Relaxed structures from a DFT study of interstitial Pt in SiC (P63mc)

They can include metastable forms and reference structures, such as a clean host or a free molecule. Learned potentials proposed many of the starting structures, and made any amorphous part.

A periodic cell (C48PtSi48, charge +4), relaxed in HSE06:
97
Lattice="0 0 10.0772 9.2335 5.3309 0 0 10.6619 0" pbc="T T T"
C 4.762 2.759 1.826
C 1.539 7.838 1.83
C 7.548 8.089 1.831
C 0.007 0.013 1.909
C 1.533 2.67 1.909
C 3.087 5.307 1.894
C 6.184 5.364 1.894
C 4.583 8.014 1.893
C 9.224 10.637 1.893
C 3.072 10.671 1.91
C 6.132 10.696 1.893
C 7.729 13.348 1.894
Si 3.344 1.937 2.424
Si 8.972 7.273 2.417
Si 1.539 9.478 2.42
Si 4.652 4.5 2.527
Si 3.101 7.062 2.527
Si 6.095 7.123 2.528
Si 7.658 9.831 2.526
Si 9.209 12.392 2.528
Si 6.215 12.454 2.527
Si 7.674 4.44 2.568
Si 1.539 4.478 2.567
Si 4.64 9.769 2.567
Pt 1.54 0.899 3.185
C 0.021 1.777 4.421
C 3.06 1.775 4.424
C 7.675 4.44 4.44
C 1.54 4.475 4.439
C 4.614 4.452 4.412
C 3.08 7.122 4.415
C 6.156 7.114 4.415
C 1.541 9.804 4.42
C 4.638 9.771 4.439
C 7.699 9.783 4.414
C 6.154 12.445 4.412
C 9.232 12.45 4.415
Si 4.666 2.703 5.057
Si 1.54 2.771 5.141
Si 3.089 5.349 5.064
Si 6.144 5.346 5.064
Si 9.152 5.293 5.142
Si 1.539 7.951 5.055
Si 4.619 7.993 5.064
Si 7.648 8.032 5.054
Si 3.162 10.623 5.14
Si 6.169 10.676 5.064
Si 9.224 10.678 5.064
Si 7.694 13.323 5.064
C 4.611 2.671 6.927
C 3.086 5.34 6.937
C 6.155 5.346 6.936
C 1.54 8.014 6.925
C 4.614 8.001 6.937
C 7.703 8.001 6.925
C 6.16 10.677 6.936
C 9.229 10.67 6.937
C 7.699 13.332 6.936
C 1.541 2.681 6.972
C 9.23 5.338 6.972
C 3.084 10.668 6.972
Si 1.542 0.898 7.569
Si 3.089 3.575 7.575
Si 6.17 3.571 7.551
Si 1.541 6.214 7.551
Si 4.619 6.229 7.575
Si 7.683 6.231 7.575
Si 3.085 8.881 7.575
Si 6.146 8.902 7.55
Si 9.226 8.905 7.575
Si 4.633 11.562 7.575
Si 7.697 11.56 7.575
Si 9.23 14.212 7.575
C 6.18 3.577 9.436
C 1.541 6.205 9.436
C 6.137 8.907 9.436
C 1.542 0.899 9.457
C 3.086 3.56 9.469
C 4.62 6.229 9.469
C 7.699 6.237 9.469
C 0.01 8.894 9.469
C 3.074 8.893 9.47
C 9.231 8.89 9.47
C 4.618 11.567 9.469
C 7.697 11.561 9.468
Si 0.013 0.016 10.039
Si 1.541 2.664 10.038
Si 4.654 2.696 10.017
Si 1.54 7.965 10.018
Si 7.66 8.027 10.018
Si 3.07 10.677 10.039
Si 3.082 5.337 10.074
Si 6.159 5.345 10.074
Si 4.614 8.005 10.074
Si 6.156 10.676 10.074
Si 9.232 10.668 10.074
Si 7.701 13.337 10.074

A periodic cell (C48PtSi48, charge +3, net moment 1 μB), relaxed in HSE06:
97
Lattice="0 0 10.0772 9.2335 5.3309 0 0 10.6619 0" pbc="T T T"
Si 3.078 5.334 0.002
Si 6.151 10.674 0.002
C 4.76 2.758 1.834
C 9.163 5.3 1.84
C 1.534 7.853 1.833
C 7.559 8.077 1.833
C 1.536 2.667 1.91
C 3.078 5.31 1.897
C 6.161 5.366 1.891
C 4.581 8.013 1.893
C 9.222 10.636 1.893
C 3.071 10.674 1.911
C 6.13 10.686 1.897
C 7.719 13.328 1.892
Si 8.977 7.204 2.398
Si 1.485 9.516 2.401
Si 3.344 1.939 2.458
Si 7.653 4.428 2.538
Si 4.642 4.5 2.532
Si 3.092 7.071 2.526
Si 6.096 7.125 2.526
Si 7.662 9.818 2.525
Si 6.21 12.446 2.532
Si 9.21 12.392 2.526
Si 1.533 4.464 2.561
Si 4.625 9.771 2.562
Pt 1.558 0.909 3.221
C 0.011 1.776 4.435
C 7.678 4.442 4.424
C 1.544 4.472 4.438
C 4.626 4.465 4.418
C 0.009 7.119 4.414
C 3.085 7.123 4.414
C 6.162 7.123 4.414
C 1.536 9.796 4.434
C 4.638 9.777 4.438
C 7.703 9.786 4.414
C 6.172 12.449 4.418
C 3.147 1.826 4.476
Si 1.547 7.969 5.048
Si 7.668 8.03 5.047
Si 4.687 2.715 5.082
Si 1.567 2.761 5.135
Si 3.094 5.35 5.06
Si 9.156 5.295 5.135
Si 6.152 5.353 5.055
Si 4.622 7.999 5.059
Si 3.167 10.651 5.134
Si 6.173 10.68 5.059
Si 9.231 10.678 5.059
Si 7.704 13.327 5.055
C 3.087 5.339 6.936
C 6.158 5.348 6.931
C 1.546 8.011 6.923
C 4.616 8.004 6.935
C 7.704 8.008 6.923
C 6.16 10.678 6.936
C 9.232 10.671 6.935
C 7.703 13.333 6.931
C 1.546 2.681 6.973
C 4.634 2.684 6.953
C 9.228 5.336 6.972
C 3.087 10.673 6.973
Si 1.54 0.897 7.572
Si 3.096 3.573 7.581
Si 6.18 3.576 7.562
Si 1.544 6.216 7.551
Si 4.62 6.23 7.571
Si 7.681 6.237 7.567
Si 0.001 8.876 7.567
Si 3.086 8.886 7.574
Si 6.149 8.903 7.55
Si 9.231 8.904 7.574
Si 4.636 11.569 7.58
Si 7.698 11.56 7.571
C 6.183 3.579 9.445
C 1.54 6.203 9.437
C 6.134 8.907 9.437
C 1.527 0.89 9.461
C 3.083 3.557 9.474
C 4.613 6.229 9.465
C 7.684 6.241 9.452
C 0.006 8.878 9.452
C 3.071 8.894 9.468
C 9.23 8.888 9.468
C 4.614 11.567 9.474
C 7.693 11.555 9.465
Si 4.653 2.695 10.028
Si 9.214 5.329 10.024
Si 1.538 7.965 10.022
Si 7.659 8.024 10.021
Si 1.538 2.657 10.053
Si 6.153 5.348 10.075
Si 4.609 8.006 10.075
Si 3.062 10.679 10.054
Si 9.23 10.664 10.075
Si 7.7 13.33 10.075

A periodic cell (C48PtSi48, charge +2), relaxed in DD-RSH-CAM:
97
Lattice="0 0 10.0772 9.2335 5.3309 0 0 10.6619 0" pbc="T T T"
Si 3.076 5.326 0.002
Si 1.533 7.972 0.005
Si 4.617 7.979 0.015
Si 7.671 8.002 0.005
Si 6.151 10.661 0.002
Si 9.219 10.67 0.015
C 4.698 2.712 1.772
C 1.54 2.684 1.851
C 3.077 5.327 1.894
C 6.164 5.339 1.883
C 1.542 7.974 1.88
C 4.617 7.985 1.899
C 7.678 8.009 1.88
C 3.095 10.653 1.851
C 6.152 10.662 1.894
C 9.224 10.667 1.898
C 7.706 13.329 1.882
C 9.231 15.99 1.893
Si 3.169 1.83 2.285
Si 7.687 4.437 2.502
Si 1.529 4.45 2.5
Si 4.629 4.452 2.49
Si 3.078 7.099 2.518
Si 6.156 7.106 2.514
Si 9.205 7.122 2.469
Si 1.539 9.741 2.469
Si 4.619 9.76 2.5
Si 7.688 9.777 2.518
Si 6.17 12.444 2.49
Si 9.231 12.44 2.514
C 3.464 2.002 4.122
Pt 1.895 1.095 4.378
C 1.502 4.535 4.409
C 4.618 4.48 4.399
C 3.07 7.104 4.419
C 6.161 7.09 4.41
C 9.113 7.111 4.397
C 1.488 9.666 4.397
C 4.68 9.695 4.408
C 7.689 9.768 4.419
C 6.188 12.418 4.399
C 9.217 12.451 4.41
C 7.643 15.073 4.401
Si 3.079 5.342 5.049
Si 6.147 5.343 5.044
Si 4.635 7.924 5.048
Si 6.167 10.656 5.049
Si 9.179 10.715 5.047
Si 7.7 13.313 5.044
Si 4.771 2.755 5.086
Si 9.094 5.251 5.111
Si 1.518 7.924 5.075
Si 7.623 8.014 5.075
Si 1.205 2.98 5.252
Si 3.184 10.216 5.25
C 4.612 2.662 6.935
C 3.07 5.33 6.926
C 6.148 5.33 6.922
C 1.528 7.976 6.947
C 4.607 7.977 6.933
C 7.672 7.996 6.948
C 6.151 10.654 6.926
C 9.213 10.662 6.933
C 7.691 13.319 6.922
C 1.489 2.704 7.024
C 3.087 10.598 7.024
C 9.206 15.976 6.953
Si 3.079 3.572 7.569
Si 1.526 6.2 7.576
Si 4.612 6.205 7.571
Si 7.671 6.221 7.583
Si 3.073 8.816 7.631
Si 6.133 8.882 7.576
Si 9.172 8.914 7.631
Si 1.519 11.537 7.561
Si 4.634 11.541 7.569
Si 7.681 11.552 7.571
Si 6.172 14.224 7.558
Si 9.224 14.193 7.583
C 3.084 3.556 9.444
C 6.188 3.572 9.422
C 1.536 11.548 9.447
C 4.623 11.553 9.444
C 1.532 6.202 9.459
C 4.616 6.211 9.458
C 7.694 6.227 9.463
C 0.007 8.878 9.463
C 3.076 8.851 9.486
C 6.138 8.886 9.459
C 9.204 8.899 9.486
C 7.688 11.553 9.458
Si 1.527 2.678 10.044
Si 4.656 2.688 10.005
Si 3.083 10.644 10.044
Si 6.159 5.333 10.073
Si 7.698 13.328 10.073
Si 9.23 15.99 10.074

A periodic cell (C48PtSi48, charge +1, net moment 1 μB), relaxed in DD-RSH-CAM:
97
Lattice="0 0 10.0772 9.2335 5.3309 0 0 10.6619 0" pbc="T T T"
Si 3.078 5.323 0.004
Si 6.159 5.333 0
Si 1.535 7.971 0.003
Si 4.615 7.983 0.015
Si 7.671 8.005 0.003
Si 6.15 10.665 0.004
Si 9.222 10.666 0.015
Si 7.699 13.328 0
C 4.693 2.709 1.787
C 1.536 2.678 1.853
C 3.08 5.323 1.894
C 6.162 5.34 1.885
C 1.541 7.968 1.875
C 4.614 7.988 1.898
C 7.672 8.012 1.875
C 3.087 10.654 1.854
C 6.151 10.666 1.894
C 9.226 10.663 1.897
C 7.707 13.328 1.885
C 9.228 15.988 1.888
Si 3.167 1.83 2.349
Si 1.533 4.441 2.503
Si 4.63 4.447 2.506
Si 7.688 4.438 2.505
Si -0.001 7.104 2.518
Si 3.077 7.096 2.52
Si 6.153 7.109 2.518
Si 9.197 7.124 2.476
Si 1.536 9.733 2.476
Si 4.613 9.769 2.503
Si 7.685 9.778 2.52
Si 6.166 12.447 2.505
C 3.441 1.999 4.146
C 7.641 4.411 4.402
C 1.512 4.538 4.406
C 4.641 4.489 4.41
C 3.076 7.093 4.419
C 6.152 7.102 4.413
C 9.064 7.128 4.396
C 1.475 9.614 4.397
C 4.687 9.701 4.406
C 7.683 9.778 4.419
Pt 1.808 11.702 4.368
C 6.207 12.435 4.409
C 9.224 12.437 4.413
Si 3.095 5.334 5.043
Si 6.151 5.352 5.041
Si 4.629 7.934 5.044
Si 6.168 10.673 5.043
Si 9.186 10.704 5.044
Si 7.71 13.311 5.041
Si 4.748 2.742 5.061
Si 9.09 5.247 5.112
Si 1.526 7.914 5.07
Si 7.62 8.025 5.069
Si 1.259 2.956 5.215
Si 3.191 10.269 5.216
C 4.619 2.666 6.931
C 3.075 5.328 6.926
C 6.153 5.334 6.924
C 1.532 7.972 6.949
C 4.609 7.98 6.933
C 7.671 8.001 6.949
C 6.152 10.659 6.926
C 9.216 10.662 6.933
C 7.696 13.322 6.924
C 1.498 2.707 7.011
C 3.094 10.603 7.012
C 9.205 15.975 6.958
Si 3.085 3.568 7.567
Si 1.531 6.198 7.573
Si 4.615 6.208 7.569
Si 7.674 6.225 7.582
Si 3.075 8.825 7.619
Si 6.135 8.886 7.573
Si 9.181 8.91 7.618
Si 1.525 11.541 7.55
Si 4.633 11.547 7.566
Si 7.685 11.553 7.569
Si 6.171 14.224 7.554
Si 9.229 14.193 7.582
C 1.537 0.886 9.441
C 3.085 3.555 9.446
C 6.186 3.571 9.425
C 4.622 11.555 9.446
C 1.535 6.2 9.458
C 4.617 6.213 9.459
C 7.693 6.229 9.463
C 0.008 8.877 9.463
C 3.075 8.855 9.48
C 6.137 8.89 9.458
C 9.207 8.896 9.479
C 7.69 11.552 9.458
Si 4.653 2.686 10.02
Si 1.529 2.674 10.052
Si 9.231 5.329 10.074
Si 3.081 10.648 10.052

A periodic cell (C48PtSi48), relaxed in DD-RSH-CAM:
97
Lattice="0 0 10.0772 9.2335 5.3309 0 0 10.6619 0" pbc="T T T"
Si 6.174 5.322 0.011
Si 7.713 7.984 -0.001
C 1.543 2.589 1.823
C 9.197 10.662 1.828
C 3.068 5.295 1.878
C 6.165 5.321 1.892
C 1.55 7.986 1.872
C 4.658 8.005 1.86
C 7.71 7.981 1.886
C 3.084 10.644 1.882
C 6.152 10.656 1.877
C 4.619 13.313 1.886
C 7.676 13.324 1.859
C 9.231 15.969 1.877
Si 1.444 4.337 2.445
Si 0.006 1.747 2.519
Si 4.618 4.43 2.5
Si 3.132 7.118 2.471
Si 6.171 7.098 2.516
Si 1.54 9.759 2.498
Si 4.622 9.768 2.517
Si 7.683 9.761 2.502
Si 3.079 12.42 2.506
Si 6.154 12.426 2.513
Si 9.204 12.442 2.48
Si 7.697 15.084 2.512
C 1.066 4.093 4.246
Pt 1.745 5.964 4.332
C 4.76 4.378 4.398
C 9.214 7.015 4.412
C 6.185 7.093 4.413
C 3.26 7.278 4.386
C 7.53 9.732 4.392
C 1.545 9.807 4.392
C 4.607 9.797 4.412
C 3.084 12.425 4.404
C 6.144 12.43 4.407
C 9.124 12.486 4.372
C 7.719 15.066 4.406
Si 1.512 2.569 5.038
Si 6.247 5.322 5.03
Si 7.711 7.961 5.019
Si 3.088 10.66 5.029
Si 6.096 10.679 5.035
Si 4.623 13.291 5.036
Si 7.659 13.317 5.04
Si 9.224 15.951 5.034
Si 1.503 8.121 5.088
Si 4.711 8.055 5.069
Si 8.999 10.523 5.081
Si 3.567 5.42 5.225
C 1.553 2.646 6.926
C 6.178 5.324 6.924
C 1.547 8.004 6.944
C 7.71 7.98 6.913
C 0.009 10.641 6.922
C 3.089 10.649 6.918
C 9.208 10.632 6.939
C 6.156 10.659 6.923
C 4.628 13.311 6.92
C 7.694 13.319 6.926
C 3.167 5.32 7.017
C 4.653 8 6.951
Si 1.551 6.203 7.518
Si 0.01 3.524 7.557
Si 3.099 3.522 7.565
Si 4.681 6.235 7.623
Si 7.717 6.208 7.557
Si 3.102 8.883 7.563
Si 6.188 8.889 7.563
Si 1.55 11.526 7.55
Si 4.623 11.539 7.56
Si 7.684 11.548 7.562
Si 6.162 14.208 7.558
Si 9.23 14.206 7.569
C 0.014 3.533 9.441
C 3.086 3.529 9.447
C 6.153 3.552 9.446
C 1.548 6.203 9.422
C 7.709 6.208 9.449
C 6.187 8.885 9.447
C 1.547 11.513 9.431
C 4.622 11.539 9.45
C 7.688 11.55 9.438
C 4.647 6.221 9.489
C 0.002 8.868 9.452
C 3.096 8.871 9.45
Si 1.548 2.623 10.043
Si 9.226 10.654 10.041
Si 3.087 5.31 10.067
Si 1.549 7.979 10.062
Si 4.649 8.003 10.07
Si 0.007 10.642 10.071
Si 3.086 10.645 10.073
Si 6.162 10.657 10.073
Si 4.621 13.314 10.076
Si 7.687 13.321 10.063

A periodic cell (C48PtSi48, charge +4), relaxed in DD-RSH-CAM:
97
Lattice="0 0 10.0772 9.2335 5.3309 0 0 10.6619 0" pbc="T T T"
C 4.763 2.759 1.826
C 1.539 7.837 1.83
C 7.548 8.089 1.831
C 0.005 0.012 1.907
C 1.532 2.672 1.906
C 3.087 5.307 1.893
C 6.184 5.364 1.893
C 4.583 8.013 1.893
C 9.224 10.637 1.893
C 3.074 10.67 1.907
C 6.132 10.695 1.893
C 7.729 13.348 1.894
Si 3.344 1.936 2.425
Si 8.973 7.273 2.418
Si 1.539 9.479 2.421
Si 4.652 4.5 2.527
Si 3.101 7.062 2.527
Si 6.096 7.123 2.528
Si 7.658 9.831 2.526
Si 9.209 12.393 2.528
Si 6.215 12.454 2.527
Si 7.674 4.44 2.568
Si 1.539 4.478 2.568
Si 4.64 9.769 2.568
Pt 1.54 0.899 3.184
C 0.02 1.777 4.423
C 3.061 1.775 4.426
C 7.675 4.44 4.44
C 1.54 4.475 4.44
C 4.614 4.452 4.412
C 3.08 7.121 4.415
C 6.155 7.114 4.415
C 1.541 9.803 4.422
C 4.638 9.771 4.44
C 7.699 9.783 4.414
C 6.155 12.445 4.412
C 9.232 12.449 4.415
Si 4.667 2.704 5.057
Si 1.54 2.77 5.14
Si 3.089 5.348 5.064
Si 6.145 5.346 5.064
Si 9.153 5.293 5.141
Si 1.538 7.95 5.055
Si 4.619 7.993 5.064
Si 7.646 8.033 5.054
Si 3.161 10.623 5.14
Si 6.169 10.676 5.064
Si 9.224 10.677 5.064
Si 7.694 13.323 5.064
C 4.611 2.671 6.927
C 3.086 5.34 6.937
C 6.155 5.346 6.936
C 1.54 8.014 6.926
C 4.614 8.001 6.937
C 7.703 8.001 6.925
C 6.16 10.677 6.936
C 9.229 10.67 6.938
C 7.699 13.332 6.936
C 1.541 2.681 6.973
C 9.23 5.338 6.972
C 3.084 10.668 6.972
Si 1.542 0.898 7.568
Si 3.089 3.575 7.575
Si 6.171 3.571 7.551
Si 1.542 6.214 7.551
Si 4.619 6.229 7.575
Si 7.683 6.231 7.575
Si 3.085 8.881 7.575
Si 6.145 8.902 7.551
Si 9.227 8.905 7.575
Si 4.633 11.562 7.574
Si 7.697 11.56 7.575
Si 9.23 14.212 7.575
C 6.181 3.577 9.436
C 1.542 6.205 9.437
C 6.137 8.907 9.436
C 1.542 0.899 9.456
C 3.086 3.56 9.469
C 4.62 6.229 9.469
C 7.699 6.237 9.469
C 0.01 8.893 9.469
C 3.074 8.893 9.47
C 9.23 8.891 9.47
C 4.619 11.567 9.469
C 7.697 11.561 9.469
Si 0.013 0.016 10.037
Si 1.541 2.664 10.037
Si 4.654 2.696 10.017
Si 1.54 7.965 10.019
Si 7.66 8.027 10.019
Si 3.07 10.677 10.038
Si 3.082 5.337 10.074
Si 6.16 5.345 10.074
Si 4.614 8.005 10.074
Si 6.156 10.676 10.074
Si 9.232 10.668 10.074
Si 7.701 13.337 10.074

A periodic cell (C48PtSi48, charge +3, net moment 1 μB), relaxed in DD-RSH-CAM:
97
Lattice="0 0 10.0772 9.2335 5.3309 0 0 10.6619 0" pbc="T T T"
Si 3.078 5.334 0.002
Si 6.151 10.674 0.002
C 4.76 2.758 1.834
C 9.162 5.299 1.838
C 1.534 7.852 1.833
C 7.559 8.077 1.833
C 1.535 2.67 1.908
C 3.078 5.31 1.897
C 6.16 5.365 1.891
C 4.581 8.013 1.892
C 9.222 10.636 1.892
C 3.073 10.672 1.908
C 6.13 10.686 1.897
C 7.719 13.328 1.892
Si 8.977 7.205 2.399
Si 1.486 9.516 2.402
Si 3.343 1.938 2.46
Si 7.653 4.428 2.538
Si 4.642 4.499 2.532
Si 3.092 7.071 2.526
Si 6.096 7.124 2.526
Si 7.662 9.818 2.526
Si 6.209 12.446 2.532
Si 9.21 12.393 2.526
Si 1.533 4.464 2.562
Si 4.625 9.771 2.562
Pt 1.556 0.908 3.217
C 0.011 1.776 4.436
C 7.678 4.442 4.425
C 1.545 4.472 4.438
C 4.627 4.465 4.418
C 0.009 7.119 4.414
C 3.085 7.123 4.414
C 6.162 7.123 4.414
C 1.536 9.796 4.435
C 4.638 9.777 4.438
C 7.703 9.786 4.414
C 6.172 12.449 4.418
C 3.148 1.826 4.478
Si 1.547 7.968 5.048
Si 7.667 8.031 5.047
Si 4.687 2.715 5.082
Si 1.567 2.76 5.134
Si 3.094 5.349 5.06
Si 9.158 5.296 5.134
Si 6.153 5.353 5.055
Si 4.622 7.999 5.059
Si 3.166 10.651 5.134
Si 6.172 10.68 5.059
Si 9.231 10.678 5.059
Si 7.704 13.327 5.055
C 3.087 5.339 6.936
C 6.158 5.348 6.931
C 1.546 8.011 6.923
C 4.616 8.004 6.935
C 7.704 8.008 6.923
C 6.16 10.678 6.936
C 9.232 10.671 6.935
C 7.703 13.333 6.931
C 1.547 2.681 6.973
C 4.634 2.684 6.953
C 9.228 5.336 6.972
C 3.088 10.673 6.973
Si 1.541 0.897 7.572
Si 3.097 3.573 7.58
Si 6.181 3.577 7.562
Si 1.544 6.216 7.551
Si 4.62 6.23 7.571
Si 7.681 6.237 7.567
Si 0.001 8.877 7.567
Si 3.086 8.886 7.573
Si 6.148 8.903 7.55
Si 9.231 8.904 7.573
Si 4.636 11.569 7.58
Si 7.699 11.56 7.571
C 6.184 3.579 9.445
C 1.54 6.203 9.438
C 6.134 8.907 9.437
C 1.528 0.89 9.46
C 3.084 3.557 9.474
C 4.613 6.229 9.465
C 7.684 6.241 9.452
C 0.006 8.878 9.452
C 3.071 8.894 9.468
C 9.23 8.888 9.468
C 4.615 11.567 9.474
C 7.693 11.555 9.465
Si 4.653 2.695 10.029
Si 9.214 5.329 10.023
Si 1.537 7.965 10.022
Si 7.659 8.024 10.022
Si 1.538 2.657 10.052
Si 6.153 5.348 10.075
Si 4.609 8.006 10.075
Si 3.062 10.679 10.052
Si 9.23 10.664 10.075
Si 7.7 13.33 10.075

A periodic cell (C48PtSi48), relaxed in HSE06:
97
Lattice="0 0 10.0772 9.2335 5.3309 0 0 10.6619 0" pbc="T T T"
Si 3.098 5.322 0
Si 4.634 7.985 0.011
C 1.52 2.701 1.828
C 4.682 13.363 1.827
C 0 5.34 1.876
C 3.099 5.326 1.885
C 6.177 5.344 1.875
C 1.552 7.959 1.861
C 4.63 7.991 1.891
C 7.686 8.017 1.857
C 0.012 10.657 1.871
C 3.106 10.684 1.878
C 6.167 10.668 1.885
C 7.712 13.331 1.882
Si 3.116 1.908 2.446
Si 1.541 4.461 2.501
Si 4.645 4.453 2.519
Si 0.005 7.105 2.516
Si 3.092 7.096 2.515
Si 6.174 7.113 2.51
Si 9.214 7.131 2.474
Si 1.554 9.722 2.473
Si 4.629 9.774 2.502
Si 7.702 9.781 2.511
Si 6.169 12.446 2.506
Si 7.705 15.108 2.498
C 3.144 2.359 4.245
Pt 1.854 11.501 4.33
C 4.686 4.51 4.413
C 1.497 4.606 4.391
C 3.105 7.088 4.412
C 6.202 7.103 4.404
C 9.135 7.183 4.367
C 1.489 9.524 4.391
C 4.747 9.674 4.398
C 7.696 9.792 4.406
C 6.17 12.44 4.404
C 9.209 12.433 4.409
C 7.669 15.086 4.394
Si 4.686 2.74 5.038
Si 3.117 5.337 5.022
Si 6.184 5.359 5.034
Si 4.671 7.919 5.033
Si 7.685 8.036 5.039
Si 6.189 10.675 5.036
Si 9.193 10.704 5.035
Si 7.702 13.322 5.029
Si 1.546 2.941 5.08
Si 9.112 5.301 5.091
Si 1.535 7.879 5.072
Si 3.25 10.183 5.229
C 1.552 2.701 6.938
C 0.002 5.333 6.923
C 3.099 5.324 6.917
C 6.179 5.332 6.922
C 4.637 7.975 6.927
C 7.702 8 6.925
C 6.176 10.659 6.921
C 4.642 13.324 6.926
C 7.711 13.324 6.917
C 9.231 15.981 6.945
C 1.554 7.96 6.953
C 3.132 10.587 7.018
Si 1.562 11.548 7.519
Si 3.109 3.559 7.558
Si 1.552 6.189 7.566
Si 4.638 6.203 7.559
Si 7.702 6.228 7.568
Si 3.098 8.819 7.622
Si 0.015 8.865 7.563
Si 6.167 8.883 7.558
Si 9.232 8.896 7.56
Si 4.655 11.548 7.564
Si 7.708 11.552 7.559
Si 6.184 14.218 7.551
C 3.103 3.555 9.442
C 1.555 6.196 9.449
C 0.022 8.877 9.45
C 6.158 8.89 9.446
C 9.232 8.894 9.436
C 1.559 11.554 9.424
C 4.642 11.559 9.447
C 7.707 11.555 9.449
C 6.191 14.229 9.432
C 4.635 6.214 9.45
C 7.711 6.229 9.45
C 3.093 8.861 9.487
Si 1.542 2.678 10.041
Si 4.656 13.342 10.045
Si 0.006 5.33 10.072
Si 6.177 5.335 10.071
Si 1.55 7.968 10.072
Si 7.697 8.007 10.062
Si 0.019 10.662 10.061
Si 3.1 10.665 10.067
Si 6.168 10.666 10.075
Si 7.713 13.33 10.073

A periodic cell (C48PtSi48), relaxed in DD-RSH-CAM:
97
Lattice="0 0 10.0772 9.2335 5.3309 0 0 10.6619 0" pbc="T T T"
Si 3.098 5.321 0
Si 4.634 7.985 0.011
C 1.52 2.699 1.828
C 4.682 13.362 1.827
C 0.001 5.339 1.876
C 3.099 5.325 1.886
C 6.177 5.344 1.875
C 1.552 7.958 1.861
C 4.63 7.991 1.892
C 7.686 8.016 1.857
C 0.012 10.657 1.872
C 3.105 10.684 1.878
C 6.167 10.668 1.885
C 7.712 13.331 1.882
Si 3.117 1.907 2.446
Si 1.541 4.46 2.502
Si 4.645 4.452 2.519
Si 0.005 7.105 2.516
Si 3.092 7.096 2.515
Si 6.174 7.113 2.511
Si 9.214 7.131 2.474
Si 1.554 9.722 2.473
Si 4.629 9.774 2.502
Si 7.702 9.781 2.511
Si 6.169 12.445 2.506
Si 7.705 15.108 2.498
C 3.145 2.365 4.242
Pt 1.859 11.502 4.329
C 4.686 4.511 4.414
C 1.496 4.606 4.392
C 3.104 7.089 4.412
C 6.202 7.103 4.404
C 9.134 7.182 4.367
C 1.484 9.525 4.389
C 4.747 9.674 4.398
C 7.696 9.792 4.406
C 6.169 12.44 4.404
C 9.209 12.434 4.41
C 7.668 15.086 4.394
Si 4.686 2.74 5.038
Si 3.116 5.337 5.022
Si 6.184 5.36 5.034
Si 4.67 7.919 5.033
Si 7.684 8.037 5.039
Si 6.189 10.675 5.036
Si 9.193 10.705 5.035
Si 7.702 13.322 5.029
Si 1.545 2.94 5.078
Si 9.113 5.3 5.089
Si 1.535 7.88 5.071
Si 3.249 10.184 5.229
C 1.553 2.701 6.938
C 0.002 5.333 6.923
C 3.099 5.324 6.917
C 6.179 5.332 6.922
C 4.637 7.975 6.927
C 7.702 8.001 6.925
C 6.176 10.659 6.921
C 4.642 13.324 6.926
C 7.711 13.324 6.917
C 9.232 15.981 6.944
C 1.554 7.961 6.953
C 3.132 10.588 7.019
Si 1.562 11.548 7.519
Si 3.109 3.559 7.558
Si 1.552 6.189 7.566
Si 4.638 6.203 7.559
Si 7.702 6.228 7.567
Si 3.098 8.819 7.622
Si 0.016 8.865 7.563
Si 6.167 8.883 7.558
Si 9.232 8.895 7.56
Si 4.656 11.548 7.564
Si 7.708 11.552 7.559
Si 6.184 14.219 7.551
C 3.103 3.554 9.442
C 1.556 6.196 9.449
C 6.158 8.89 9.446
C 9.232 8.894 9.436
C 1.559 11.554 9.424
C 4.643 11.559 9.447
C 7.707 11.555 9.449
C 6.192 14.229 9.432
C 4.635 6.214 9.45
C 7.712 6.229 9.45
C 0.023 8.877 9.45
C 3.093 8.861 9.487
Si 1.542 2.678 10.041
Si 4.656 13.342 10.045
Si 0.007 5.329 10.072
Si 6.177 5.335 10.071
Si 1.55 7.968 10.072
Si 7.697 8.007 10.061
Si 0.02 10.662 10.061
Si 3.1 10.665 10.067
Si 6.169 10.666 10.075
Si 7.713 13.33 10.073
